Relaxed structures: F-43m ZnS(110) on Pnma Sb2S3(100)

2 cells of ZnS(110) on 1 of Sb2S3(100), with [1-10] along [010]; the film is strained by +4.5% and +1.1% in the plane and −2.1% along its normal. The learned potential PET-MAD placed the film on the substrate, for up to three pairs of terminations. DFT then relaxed up to 6 Å on each side of the interface, with the rest of the substrate held and the rest of the film rigid, and the same atoms of each slab alone.

The strained slab of F-43m ZnS(110) alone (20 S and 20 Zn atoms), relaxed in r2SCAN+rVV10:
40
Lattice="3.8389 0 0 0 11.2201 0 0 0 30.24" pbc="T T F"
S 0.953 5.564 6.68
S 0.953 11.175 6.68
Zn 2.871 1.011 7.224
Zn 2.871 6.621 7.224
Zn 0.957 4.194 8.543
Zn 0.957 9.805 8.543
S 2.875 2.823 8.624
S 2.875 8.432 8.624
S 0.957 0.002 10.463
Zn 2.878 1.383 10.499
S 0.958 5.612 10.464
Zn 2.878 6.994 10.5
S 2.875 2.827 12.332
Zn 0.957 4.201 12.332
S 2.875 8.437 12.332
Zn 0.957 9.811 12.332
S 0.956 0.022 14.19
Zn 2.876 1.396 14.19
S 0.956 5.632 14.19
Zn 2.876 7.006 14.19
S 2.875 2.827 16.048
Zn 0.957 4.201 16.048
S 2.875 8.437 16.048
Zn 0.957 9.811 16.048
S 0.956 0.022 17.906
Zn 2.876 1.396 17.906
S 0.956 5.632 17.906
Zn 2.876 7.006 17.906
Zn 0.957 4.191 19.736
Zn 0.957 9.8 19.736
S 2.875 2.809 19.777
S 2.875 8.419 19.777
S 0.955 0.017 21.616
S 0.955 5.627 21.616
Zn 2.876 1.391 21.694
Zn 2.876 7.001 21.694
Zn 0.951 3.816 23.015
Zn 0.951 9.426 23.015
S 2.872 2.76 23.56
S 2.872 8.37 23.56
